Relaxed structures from a DFT study of Nb on W's site beside a vacancy of S in free-standing monolayer 2H-WS2

They can include metastable forms and reference structures, such as a clean host or a free molecule. Learned potentials proposed many of the starting structures, and made any amorphous part.

A slab (NbS71W35, charge -1), relaxed in HSE06:
107
Lattice="18.9535 0 0 -9.4768 16.4142 0 0 0 19" pbc="T T F"
S 0.001 1.85 7.845
S -1.596 4.561 7.946
S 1.597 4.56 7.947
S 3.153 1.841 7.964
S 6.316 1.831 8.019
S 9.476 1.83 8.032
S 12.636 1.831 8.017
S 15.801 1.841 7.96
S 4.744 4.563 8.016
S 7.898 4.562 8.037
S 11.055 4.562 8.036
S 14.209 4.564 8.014
S -3.165 7.296 8.011
S 0 7.311 7.987
S 3.164 7.295 8.012
S 6.32 7.295 8.035
S 9.477 7.295 8.042
S 12.633 7.295 8.034
S -4.74 10.028 8.028
S -1.582 10.036 8.015
S 1.582 10.036 8.015
S 4.739 10.028 8.028
S 7.898 10.028 8.035
S 11.056 10.027 8.035
S -6.317 12.758 8.018
S -3.159 12.766 8.02
S 0 12.77 8.02
S 3.158 12.766 8.019
S 6.317 12.758 8.017
S 9.477 12.76 8.02
S -7.887 15.481 7.953
S -4.73 15.501 8.003
S -1.577 15.506 8.021
S 1.576 15.505 8.02
S 4.729 15.5 8
S 7.889 15.479 7.952
W 3.143 0.016 9.529
W 15.81 0.015 9.525
Nb 0 0.07 9.486
W -1.508 2.727 9.453
W 1.508 2.727 9.455
W 0 5.453 9.508
W 6.313 0.004 9.571
W 9.477 0.002 9.582
W 12.64 0.004 9.569
W 4.715 2.738 9.56
W 7.89 2.736 9.589
W 11.064 2.736 9.588
W 14.238 2.738 9.557
W -3.147 5.46 9.555
W 3.147 5.46 9.557
W 6.312 5.47 9.588
W 9.477 5.47 9.597
W 12.642 5.469 9.587
W -4.732 8.203 9.584
W -1.578 8.202 9.562
W 1.577 8.202 9.562
W 4.732 8.203 9.585
W 7.895 8.207 9.596
W 11.058 8.207 9.596
W -6.315 10.944 9.586
W -3.158 10.943 9.579
W 0 10.942 9.574
W 3.157 10.943 9.579
W 6.315 10.944 9.586
W 9.477 10.947 9.588
W -7.9 13.685 9.565
W -4.742 13.684 9.571
W -1.581 13.681 9.577
W 1.58 13.681 9.577
W 4.742 13.683 9.57
W 7.899 13.685 9.564
S 3.048 1.834 11.068
S 6.287 1.824 11.132
S 9.477 1.823 11.143
S 12.667 1.824 11.13
S 15.906 1.833 11.064
S -1.522 4.489 11.069
S 1.523 4.49 11.07
S 4.712 4.55 11.129
S 14.241 4.548 11.127
S 7.889 4.556 11.15
S 11.065 4.556 11.149
S -3.14 7.274 11.126
S 0 7.26 11.099
S 3.139 7.275 11.127
S 6.307 7.292 11.148
S 12.646 7.292 11.148
S -4.732 10.03 11.141
S -1.576 10.021 11.129
S 1.576 10.021 11.129
S 4.732 10.03 11.141
S 7.895 10.038 11.148
S 11.058 10.038 11.149
S -6.323 12.782 11.132
S -3.164 12.772 11.133
S 0 12.766 11.133
S 3.164 12.773 11.133
S 6.322 12.782 11.131
S 9.476 12.788 11.13
S -4.764 15.522 11.112
S -1.587 15.506 11.134
S 1.588 15.506 11.133
S 4.765 15.523 11.109
S -7.906 15.552 11.1
S 7.904 15.551 11.098
S 9.477 7.295 11.155

A slab (NbS71W35, charge -2, net moment 1 μB), relaxed in r2SCAN+rVV10:
107
Lattice="19.0199 0 0 -9.5099 16.4717 0 0 0 19" pbc="T T F"
S -0.001 1.88 7.835
S 3.203 1.83 7.93
S 15.816 1.829 7.931
S -1.6 4.599 7.93
S 1.599 4.598 7.93
S 6.353 1.831 8.007
S 9.51 1.832 8.026
S 12.667 1.831 8.007
S 4.765 4.583 8.004
S 7.929 4.58 8.031
S 11.09 4.58 8.031
S 14.253 4.583 8.003
S -3.177 7.329 8.008
S -0.001 7.331 7.992
S 3.176 7.328 8.009
S 6.344 7.328 8.035
S 9.509 7.328 8.044
S 12.675 7.328 8.035
S -4.759 10.069 8.034
S -1.587 10.07 8.02
S 1.586 10.07 8.02
S 4.758 10.068 8.034
S 7.927 10.073 8.045
S 11.092 10.073 8.045
S -6.344 12.811 8.027
S -3.168 12.806 8.023
S 0 12.808 8.023
S 3.167 12.806 8.023
S 6.342 12.81 8.027
S 9.509 12.818 8.036
S -7.923 15.546 7.968
S -4.738 15.546 7.995
S 4.737 15.546 7.996
S 7.923 15.546 7.969
S -1.578 15.551 8.017
S 1.578 15.551 8.017
W 1.58 2.711 9.422
W 17.439 2.713 9.421
W 3.171 0.016 9.525
W 15.849 0.015 9.525
Nb 0.001 0.124 9.519
W 4.745 2.739 9.547
W 14.275 2.739 9.546
W -3.16 5.48 9.544
W -0.001 5.461 9.507
W 3.159 5.48 9.545
W 6.342 0 9.568
W 12.677 -0.001 9.569
W 7.921 2.743 9.586
W 11.098 2.743 9.586
W 6.336 5.489 9.585
W 9.509 5.492 9.599
W 12.683 5.489 9.585
W -4.749 8.234 9.59
W -1.583 8.23 9.569
W 1.582 8.23 9.569
W 4.748 8.233 9.591
W 7.923 8.241 9.605
W 11.096 8.241 9.605
W -6.337 10.989 9.6
W -3.167 10.98 9.589
W -0.001 10.977 9.584
W 3.166 10.98 9.59
W 6.336 10.989 9.6
W 9.51 10.995 9.605
W -7.926 13.745 9.581
W -4.753 13.731 9.578
W -1.584 13.725 9.583
W 1.583 13.725 9.584
W 4.752 13.731 9.579
W 7.925 13.745 9.581
W 0 16.469 9.583
S 3.08 1.832 11.071
S 6.314 1.829 11.131
S 9.51 1.827 11.147
S 12.705 1.829 11.131
S 15.939 1.834 11.07
S -1.545 4.479 11.055
S 1.543 4.479 11.055
S 4.729 4.56 11.12
S 14.29 4.56 11.12
S -3.151 7.293 11.132
S -0.001 7.272 11.105
S 3.15 7.293 11.133
S -1.581 10.052 11.144
S 1.58 10.052 11.144
S -6.341 12.834 11.149
S -3.172 12.816 11.146
S -0.001 12.809 11.146
S 3.17 12.816 11.147
S 6.34 12.834 11.15
S -7.923 15.626 11.121
S -4.771 15.577 11.117
S -1.591 15.559 11.141
S 1.59 15.559 11.141
S 4.771 15.577 11.118
S 7.923 15.626 11.12
S 7.916 4.571 11.152
S 11.103 4.571 11.152
S 6.329 7.315 11.155
S 9.509 7.321 11.164
S 12.69 7.315 11.155
S -4.748 10.064 11.155
S 4.747 10.064 11.156
S 7.921 10.077 11.165
S 11.098 10.077 11.165
S 9.51 12.845 11.151

A slab (NbS71W35, charge -2, net moment 1 μB), relaxed in HSE06:
107
Lattice="18.9535 0 0 -9.4768 16.4142 0 0 0 19" pbc="T T F"
S -0.001 1.869 7.843
S 3.194 1.823 7.933
S 15.758 1.822 7.933
S -1.594 4.584 7.933
S 1.593 4.581 7.935
S 6.331 1.824 8.009
S 9.477 1.825 8.027
S 12.622 1.824 8.009
S 4.749 4.566 8.007
S 7.901 4.563 8.032
S 11.051 4.563 8.032
S 14.203 4.567 8.006
S -3.166 7.303 8.011
S 0 7.305 7.995
S 3.165 7.302 8.011
S 6.322 7.302 8.037
S 9.476 7.302 8.046
S 12.63 7.302 8.036
S -4.742 10.033 8.035
S -1.581 10.034 8.022
S 1.581 10.034 8.022
S 4.742 10.032 8.036
S 7.899 10.037 8.046
S 11.054 10.036 8.046
S -6.322 12.765 8.028
S -3.157 12.761 8.024
S 0 12.762 8.024
S 3.157 12.761 8.025
S 6.322 12.765 8.029
S 9.477 12.771 8.037
S -7.898 15.491 7.97
S -4.721 15.491 7.997
S -1.573 15.497 8.018
S 1.573 15.497 8.018
S 4.722 15.491 7.999
S 7.899 15.492 7.971
W 1.578 2.698 9.422
W 17.375 2.705 9.419
W 3.16 0.015 9.522
W 15.795 0.015 9.523
Nb 0.002 0.117 9.514
W 4.729 2.729 9.546
W 14.224 2.73 9.545
W -0.001 5.444 9.507
W -3.15 5.462 9.543
W 3.149 5.46 9.544
W 6.32 -0.001 9.565
W 12.633 -0.001 9.566
W 7.894 2.733 9.583
W 11.059 2.734 9.583
W 6.315 5.469 9.583
W 9.476 5.472 9.595
W 12.638 5.47 9.582
W -4.733 8.204 9.587
W -1.578 8.2 9.567
W 1.577 8.2 9.567
W 4.732 8.204 9.588
W 7.896 8.211 9.602
W 11.057 8.211 9.601
W -6.315 10.95 9.596
W -3.156 10.941 9.586
W 0 10.939 9.581
W 3.156 10.941 9.587
W 6.315 10.95 9.597
W 9.477 10.955 9.601
W -7.898 13.695 9.578
W -4.737 13.682 9.575
W -1.579 13.676 9.58
W 1.579 13.676 9.58
W 4.737 13.682 9.576
W 7.899 13.695 9.578
W 0 16.411 9.58
S -1.541 4.465 11.05
S 1.54 4.463 11.049
S 3.073 1.824 11.067
S 6.293 1.821 11.124
S 9.477 1.82 11.139
S 12.66 1.822 11.124
S 15.881 1.827 11.065
S 4.713 4.544 11.114
S 14.239 4.544 11.114
S 7.889 4.554 11.145
S 11.064 4.554 11.145
S 0 7.247 11.099
S -3.141 7.267 11.125
S 3.14 7.267 11.126
S 6.308 7.289 11.148
S 12.645 7.289 11.148
S -4.732 10.029 11.148
S -1.576 10.016 11.136
S 1.575 10.016 11.136
S 4.731 10.029 11.148
S -6.319 12.789 11.141
S -3.161 12.771 11.138
S 0 12.764 11.138
S 3.161 12.771 11.139
S 6.319 12.789 11.142
S 9.477 12.798 11.143
S -4.755 15.522 11.109
S -1.585 15.504 11.133
S 1.585 15.504 11.133
S 4.756 15.523 11.11
S -7.896 15.571 11.112
S 7.898 15.571 11.112
S 9.476 7.295 11.157
S 7.894 10.041 11.157
S 11.059 10.041 11.157

A slab (NbS71W35, charge +1), relaxed in rev-vdW-DF2:
107
Lattice="19.0394 0 0 -9.5197 16.4886 0 0 0 19" pbc="T T F"
S 0 1.856 7.83
S 3.179 1.849 7.94
S 15.86 1.849 7.943
S -1.604 4.584 7.917
S 1.603 4.585 7.915
S 6.346 1.838 8.003
S 9.52 1.843 8.016
S 12.694 1.838 8.006
S 4.77 4.588 7.991
S 7.939 4.581 8.016
S 11.101 4.581 8.017
S 14.269 4.588 7.993
S -3.182 7.329 7.987
S 0 7.346 7.963
S 3.182 7.33 7.986
S 6.347 7.327 8.01
S 9.52 7.331 8.022
S 12.693 7.326 8.012
S -4.761 10.077 8.008
S -1.585 10.082 7.99
S 1.585 10.082 7.99
S 4.761 10.078 8.008
S 7.939 10.073 8.018
S 11.1 10.073 8.018
S -6.335 12.814 8
S -3.172 12.825 8
S 0 12.834 7.999
S 3.172 12.826 8.002
S 6.335 12.814 8.001
S 9.52 12.839 8.019
S -7.934 15.558 7.969
S -4.747 15.579 7.99
S -1.578 15.577 8.002
S 1.579 15.578 8.004
S 4.747 15.579 7.992
S 7.933 15.559 7.971
W -1.532 2.738 9.444
W 1.532 2.738 9.443
W 3.154 0.014 9.534
W 15.885 0.014 9.537
Nb 0.001 0.111 9.54
W 0 5.479 9.501
W 3.156 5.484 9.548
W 6.354 0.001 9.574
W 9.52 0.009 9.585
W 12.686 0.001 9.577
W 7.922 2.747 9.59
W 11.117 2.747 9.592
W 4.738 2.76 9.558
W 14.302 2.76 9.561
W -3.156 5.484 9.55
W 6.346 5.493 9.583
W 9.52 5.502 9.596
W 12.694 5.493 9.585
W -4.754 8.245 9.58
W -1.589 8.239 9.554
W 1.589 8.239 9.554
W 4.754 8.245 9.579
W 7.924 8.241 9.594
W 11.116 8.241 9.595
W -3.163 10.99 9.575
W 0 10.997 9.569
W 3.163 10.99 9.576
W 6.351 10.989 9.586
W 9.52 11.011 9.593
W 12.688 10.989 9.585
W -7.898 13.737 9.577
W -1.589 13.743 9.576
W 1.59 13.743 9.577
W 7.898 13.738 9.579
W -4.759 13.754 9.571
W 4.759 13.754 9.574
S 3.064 1.846 11.083
S 6.314 1.834 11.148
S 15.976 1.846 11.085
S -1.531 4.512 11.074
S 1.532 4.513 11.073
S 4.734 4.578 11.14
S 14.306 4.578 11.143
S -3.155 7.309 11.138
S 0 7.295 11.109
S 3.155 7.308 11.136
S -1.577 10.064 11.143
S 1.577 10.064 11.143
S -3.175 12.827 11.149
S 0 12.825 11.15
S 9.52 12.854 11.145
S -7.932 15.611 11.125
S -4.774 15.597 11.133
S 4.774 15.596 11.136
S 7.933 15.611 11.126
S 9.519 1.837 11.164
S 12.725 1.834 11.151
S 7.926 4.578 11.166
S 11.112 4.579 11.168
S 6.331 7.323 11.163
S 9.519 7.333 11.17
S 12.708 7.324 11.164
S -4.749 10.076 11.154
S 4.749 10.076 11.154
S 7.933 10.078 11.165
S 11.107 10.079 11.165
S -6.328 12.828 11.157
S 3.174 12.826 11.151
S 6.329 12.827 11.158
S -1.588 15.574 11.156
S 1.587 15.574 11.157

A slab (NbS71W35, net moment 1 μB), relaxed in rev-vdW-DF2:
107
Lattice="19.0394 0 0 -9.5197 16.4886 0 0 0 19" pbc="T T F"
S 0.002 1.856 7.832
S 3.174 1.849 7.946
S 15.866 1.848 7.942
S -1.604 4.583 7.92
S 1.605 4.583 7.922
S 6.346 1.838 8.004
S 9.519 1.84 8.014
S 12.693 1.839 8.001
S 4.768 4.585 7.995
S 7.936 4.582 8.016
S 11.103 4.582 8.015
S 14.271 4.585 7.992
S -3.18 7.33 7.987
S 0 7.344 7.966
S 3.18 7.33 7.989
S 6.348 7.328 8.012
S 9.519 7.329 8.021
S 12.691 7.328 8.011
S -4.761 10.076 8.008
S -1.588 10.083 7.992
S 1.587 10.082 7.992
S 4.761 10.076 8.008
S 7.936 10.074 8.017
S 11.103 10.074 8.017
S -6.339 12.816 8.001
S -3.173 12.826 8.002
S 0 12.831 8
S 3.172 12.826 8.001
S 6.34 12.815 8
S 9.521 12.831 8.016
S -7.93 15.556 7.963
S -4.75 15.576 7.991
S -1.582 15.578 8.003
S 1.581 15.577 8.002
S 4.75 15.575 7.988
S 7.932 15.557 7.962
W -1.525 2.739 9.448
W 3.157 0.016 9.536
W 15.882 0.015 9.533
Nb 0.001 0.097 9.527
W 1.526 2.739 9.45
W -3.16 5.486 9.549
W 0 5.477 9.504
W 6.347 0.003 9.575
W 9.52 0.004 9.583
W 12.692 0.003 9.572
W 7.925 2.748 9.589
W 11.114 2.748 9.587
W 4.738 2.754 9.561
W 14.302 2.754 9.557
W 3.16 5.486 9.552
W 6.342 5.495 9.585
W 9.52 5.497 9.594
W 12.697 5.494 9.582
W -4.754 8.241 9.579
W -1.586 8.24 9.556
W 1.586 8.24 9.556
W 4.754 8.241 9.58
W 7.928 8.243 9.594
W 11.111 8.243 9.593
W -6.347 10.992 9.586
W -3.168 10.992 9.576
W 0 10.994 9.57
W 3.168 10.992 9.576
W 6.347 10.992 9.586
W 9.52 11.002 9.591
W -7.91 13.741 9.576
W -4.761 13.749 9.574
W -1.587 13.744 9.577
W 1.587 13.744 9.576
W 4.761 13.749 9.572
W 7.91 13.741 9.575
S 3.064 1.845 11.087
S 6.317 1.834 11.15
S 12.724 1.834 11.147
S 15.975 1.845 11.084
S -1.533 4.513 11.078
S 1.532 4.514 11.079
S 4.734 4.575 11.143
S 14.305 4.574 11.14
S -3.155 7.308 11.138
S 0 7.294 11.111
S 3.154 7.31 11.139
S -1.58 10.065 11.143
S 1.58 10.066 11.143
S 0 12.824 11.149
S 3.175 12.829 11.149
S 9.519 12.848 11.147
S -7.934 15.614 11.127
S -4.778 15.594 11.135
S 4.778 15.594 11.132
S 7.934 15.614 11.124
S 9.521 1.834 11.162
S 7.926 4.579 11.166
S 11.115 4.578 11.164
S 6.334 7.325 11.163
S 9.52 7.33 11.168
S 12.706 7.324 11.161
S -4.751 10.074 11.155
S 4.751 10.075 11.155
S 7.931 10.08 11.165
S 11.108 10.08 11.165
S -6.336 12.831 11.157
S -3.174 12.828 11.15
S 6.336 12.831 11.156
S -1.59 15.575 11.155
S 1.591 15.575 11.153

A slab (NbS71W35, charge -1), relaxed in rev-vdW-DF2:
107
Lattice="19.0394 0 0 -9.5197 16.4886 0 0 0 19" pbc="T T F"
S -0.001 1.86 7.825
S 3.167 1.848 7.946
S 15.872 1.847 7.949
S -1.604 4.583 7.932
S 1.603 4.583 7.93
S -7.926 15.551 7.941
S 7.925 15.551 7.942
S 6.346 1.838 8.002
S 9.521 1.838 8.018
S 12.694 1.838 8.005
S 4.765 4.584 7.998
S 7.935 4.582 8.021
S 11.106 4.582 8.023
S 14.274 4.584 8.001
S -3.179 7.33 7.997
S 0 7.344 7.974
S 3.179 7.33 7.996
S 6.349 7.329 8.019
S 9.52 7.328 8.028
S 12.691 7.329 8.021
S -4.761 10.074 8.014
S -1.589 10.081 8.001
S 1.589 10.082 8.001
S 4.761 10.075 8.014
S 7.934 10.075 8.022
S 11.106 10.074 8.022
S -6.346 12.817 8.004
S -3.172 12.824 8.005
S 0 12.827 8.006
S 3.173 12.824 8.007
S 6.346 12.817 8.006
S 9.519 12.82 8.008
S -4.751 15.57 7.986
S -1.583 15.575 8.006
S 1.584 15.575 8.007
S 4.751 15.57 7.989
W 3.156 0.014 9.528
W 15.883 0.014 9.532
Nb 0 0.076 9.493
W -1.513 2.738 9.457
W 1.514 2.738 9.455
W 0 5.477 9.511
W 6.342 0.003 9.572
W 9.52 0.001 9.586
W 12.698 0.003 9.575
W 4.736 2.748 9.559
W 7.925 2.747 9.59
W 11.114 2.747 9.592
W 14.304 2.749 9.563
W -3.16 5.486 9.559
W 3.16 5.486 9.556
W 6.339 5.494 9.589
W 9.52 5.495 9.6
W 12.7 5.494 9.591
W -4.753 8.241 9.588
W -1.585 8.239 9.565
W 1.585 8.239 9.565
W 4.753 8.241 9.587
W 7.931 8.245 9.599
W 11.109 8.245 9.6
W -6.343 10.995 9.59
W -3.172 10.993 9.582
W 0 10.992 9.577
W 3.171 10.993 9.583
W 6.343 10.995 9.591
W 9.52 10.998 9.592
W -7.933 13.749 9.569
W -4.763 13.745 9.573
W -1.587 13.742 9.58
W 1.587 13.742 9.581
W 4.763 13.745 9.575
W 7.933 13.749 9.57
S 3.06 1.841 11.082
S 6.314 1.832 11.149
S 15.98 1.841 11.085
S -1.53 4.51 11.089
S 1.531 4.51 11.087
S 4.733 4.569 11.144
S 14.307 4.569 11.148
S -3.154 7.308 11.147
S 0 7.293 11.119
S 3.154 7.307 11.146
S -1.583 10.067 11.149
S 1.583 10.066 11.149
S -7.94 15.623 11.12
S -4.786 15.593 11.129
S 4.786 15.592 11.133
S 7.942 15.623 11.122
S 9.519 1.831 11.163
S 12.725 1.832 11.152
S 7.923 4.576 11.168
S 11.115 4.576 11.17
S 6.336 7.324 11.167
S 9.52 7.329 11.175
S 12.704 7.325 11.168
S -4.753 10.076 11.162
S 4.753 10.075 11.162
S 7.931 10.084 11.169
S 11.109 10.084 11.169
S -6.35 12.841 11.152
S -3.178 12.831 11.153
S -0.001 12.824 11.154
S 3.177 12.83 11.155
S 6.35 12.84 11.154
S 9.52 12.847 11.151
S -1.595 15.576 11.154
S 1.594 15.576 11.155

A slab (NbS71W35, charge -2, net moment 1 μB), relaxed in rev-vdW-DF2:
107
Lattice="19.0394 0 0 -9.5197 16.4886 0 0 0 19" pbc="T T F"
S 0 1.876 7.83
S 3.201 1.834 7.921
S 15.839 1.833 7.921
S -1.602 4.596 7.92
S 1.602 4.595 7.92
S 6.357 1.833 7.992
S 9.52 1.834 8.009
S 12.683 1.833 7.992
S 4.769 4.586 7.989
S 7.937 4.584 8.014
S 11.103 4.584 8.014
S 14.271 4.586 7.989
S -3.179 7.334 7.992
S 0 7.334 7.978
S 3.179 7.333 7.992
S 6.35 7.334 8.017
S 9.52 7.335 8.026
S 12.689 7.334 8.017
S -4.763 10.079 8.015
S -1.588 10.079 8
S 1.588 10.079 8
S 4.763 10.079 8.015
S 7.935 10.084 8.026
S 11.104 10.084 8.026
S -6.35 12.826 8.008
S -3.171 12.82 8.003
S 0 12.821 8.003
S 3.172 12.82 8.004
S 6.35 12.826 8.009
S 9.52 12.834 8.019
S -7.933 15.565 7.955
S -4.744 15.564 7.979
S -1.58 15.568 7.999
S 1.581 15.568 7.999
S 4.745 15.563 7.98
S 7.934 15.564 7.956
W 1.578 2.713 9.43
W 17.463 2.715 9.429
W 3.173 0.016 9.524
W 15.868 0.016 9.525
Nb 0.002 0.118 9.522
W 4.749 2.741 9.547
W 14.291 2.741 9.547
W -3.162 5.485 9.544
W 0 5.462 9.506
W 3.162 5.485 9.544
W 6.349 -0.001 9.565
W 12.691 -0.001 9.565
W 7.93 2.746 9.582
W 11.11 2.746 9.582
W 6.343 5.494 9.581
W 9.52 5.497 9.593
W 12.697 5.494 9.581
W -4.753 8.242 9.585
W -1.584 8.239 9.564
W 1.584 8.239 9.564
W 4.753 8.242 9.585
W 7.931 8.25 9.598
W 11.108 8.25 9.598
W -6.342 11.001 9.593
W -3.169 10.992 9.582
W 0 10.988 9.577
W 3.17 10.992 9.583
W 6.342 11.001 9.593
W 9.52 11.007 9.598
W -4.756 13.745 9.573
W -1.586 13.739 9.577
W 1.586 13.739 9.577
W 4.757 13.745 9.573
W -7.932 13.761 9.577
W 7.932 13.761 9.577
W 0 16.486 9.578
S 3.084 1.833 11.087
S 6.322 1.829 11.141
S 12.719 1.83 11.141
S 15.957 1.834 11.086
S -1.546 4.485 11.071
S 1.546 4.485 11.071
S 4.735 4.565 11.131
S 14.305 4.565 11.131
S -3.154 7.302 11.141
S 0 7.279 11.112
S 3.154 7.302 11.141
S -7.93 15.641 11.132
S -4.776 15.593 11.126
S -1.592 15.574 11.148
S 1.592 15.574 11.148
S 4.777 15.593 11.127
S 7.932 15.64 11.132
S 9.52 1.829 11.155
S 7.925 4.576 11.16
S 11.115 4.576 11.16
S 6.336 7.323 11.162
S 9.52 7.33 11.17
S 12.703 7.323 11.162
S -4.752 10.076 11.161
S -1.582 10.063 11.15
S 1.582 10.063 11.151
S 4.752 10.075 11.161
S 7.93 10.088 11.17
S 11.11 10.088 11.17
S -6.346 12.847 11.156
S -3.174 12.829 11.153
S 0 12.821 11.151
S 3.174 12.828 11.153
S 6.346 12.847 11.157
S 9.52 12.859 11.158
